Relaxed structures from a DFT study of the intrinsic stacking fault on (111) in GaSb (F-43m)

They can include metastable forms and reference structures, such as a clean host or a free molecule. Learned potentials proposed many of the starting structures, and made any amorphous part.

The alloy (72 Ga and 72 Sb atoms), relaxed in r2SCAN:
144
Lattice="13.0097 -7.5111 0 0 15.0223 0 -2.1683 1.2519 21.281" pbc="T T T"
Ga 8.674 -5.007 0.449
Ga 2.17 -1.251 0.449
Ga 6.506 -1.251 0.449
Ga 10.843 -1.251 0.449
Ga 0.001 2.504 0.449
Ga 4.338 2.504 0.449
Ga 8.674 2.504 0.449
Ga 2.17 6.26 0.449
Ga 6.506 6.26 0.449
Ga 10.843 6.26 0.449
Ga 0.001 10.015 0.449
Ga 4.338 10.015 0.449
Sb 8.672 -5.008 3.119
Sb 2.167 -1.252 3.119
Sb 6.504 -1.252 3.119
Sb 10.841 -1.252 3.119
Sb -0.001 2.503 3.119
Sb 4.336 2.503 3.119
Sb 8.672 2.503 3.119
Sb 2.167 6.259 3.119
Sb 6.504 6.259 3.119
Sb 10.841 6.259 3.119
Sb -0.001 10.015 3.119
Sb 4.336 10.015 3.119
Ga 6.503 -3.756 4.007
Ga 10.84 -3.756 4.007
Ga -0.001 0 4.007
Ga 4.335 0 4.007
Ga 8.672 0 4.007
Ga 2.167 3.755 4.007
Ga 6.503 3.755 4.007
Ga 10.84 3.755 4.007
Ga -0.001 7.511 4.007
Ga 4.335 7.511 4.007
Ga 8.672 7.511 4.007
Ga 2.167 11.266 4.007
Sb 6.505 -3.756 6.661
Sb 10.842 -3.756 6.661
Sb 0 0 6.661
Sb 4.337 0 6.661
Sb 8.673 0 6.661
Sb 2.169 3.755 6.661
Sb 6.505 3.755 6.661
Sb 10.842 3.755 6.661
Sb 0 7.511 6.661
Sb 4.337 7.511 6.661
Sb 8.673 7.511 6.661
Sb 2.169 11.266 6.661
Ga 10.842 -6.26 7.545
Ga 4.337 -2.504 7.545
Ga 8.674 -2.504 7.545
Ga 2.169 1.251 7.545
Ga 6.505 1.251 7.545
Ga 10.842 1.251 7.545
Ga 0 5.007 7.545
Ga 4.337 5.007 7.545
Ga 8.674 5.007 7.545
Ga 2.169 8.762 7.545
Ga 6.505 8.762 7.545
Ga 0 12.518 7.545
Sb 10.844 -6.26 10.2
Sb 4.339 -2.505 10.2
Sb 8.675 -2.505 10.2
Sb 2.17 1.251 10.2
Sb 6.507 1.251 10.2
Sb 10.844 1.251 10.2
Sb 0.002 5.006 10.2
Sb 4.339 5.006 10.2
Sb 8.675 5.006 10.2
Sb 2.17 8.762 10.2
Sb 6.507 8.762 10.2
Sb 0.002 12.517 10.2
Ga 8.674 -5.008 11.084
Ga 2.169 -1.253 11.084
Ga 6.506 -1.253 11.084
Ga 10.843 -1.253 11.084
Ga 0.001 2.503 11.084
Ga 4.338 2.503 11.084
Ga 8.674 2.503 11.084
Ga 2.169 6.258 11.084
Ga 6.506 6.258 11.084
Ga 10.843 6.258 11.084
Ga 0.001 10.014 11.084
Ga 4.338 10.014 11.084
Sb 8.671 -5.006 13.739
Sb 2.166 -1.25 13.739
Sb 6.503 -1.25 13.739
Sb 10.839 -1.25 13.739
Sb -0.002 2.505 13.739
Sb 4.334 2.505 13.739
Sb 8.671 2.505 13.739
Sb 2.166 6.261 13.739
Sb 6.503 6.261 13.739
Sb 10.839 6.261 13.739
Sb -0.002 10.016 13.739
Sb 4.334 10.016 13.739
Ga 6.503 -3.754 14.623
Ga 10.839 -3.754 14.623
Ga -0.002 0.001 14.623
Ga 4.334 0.001 14.623
Ga 8.671 0.001 14.623
Ga 2.166 3.757 14.623
Ga 6.503 3.757 14.623
Ga 10.839 3.757 14.623
Ga -0.002 7.512 14.623
Ga 4.334 7.512 14.623
Ga 8.671 7.512 14.623
Ga 2.166 11.268 14.623
Sb 6.505 -3.755 17.278
Sb 10.842 -3.755 17.278
Sb 0.001 0 17.278
Sb 4.337 0 17.278
Sb 8.674 0 17.278
Sb 2.169 3.756 17.278
Sb 6.505 3.756 17.278
Sb 10.842 3.756 17.278
Sb 0.001 7.511 17.278
Sb 4.337 7.511 17.278
Sb 8.674 7.511 17.278
Sb 2.169 11.267 17.278
Ga 10.842 -6.259 18.167
Ga 4.337 -2.504 18.167
Ga 8.673 -2.504 18.167
Ga 2.168 1.252 18.167
Ga 6.505 1.252 18.167
Ga 10.842 1.252 18.167
Ga 0 5.007 18.167
Ga 4.337 5.007 18.167
Ga 8.673 5.007 18.167
Ga 2.168 8.763 18.167
Ga 6.505 8.763 18.167
Ga 0 12.519 18.167
Sb 10.842 -6.259 20.838
Sb 4.337 -2.504 20.838
Sb 8.674 -2.504 20.838
Sb 2.169 1.252 20.838
Sb 6.505 1.252 20.838
Sb 10.842 1.252 20.838
Sb 0.001 5.008 20.838
Sb 4.337 5.008 20.838
Sb 8.674 5.008 20.838
Sb 2.169 8.763 20.838
Sb 6.505 8.763 20.838
Sb 0.001 12.519 20.838
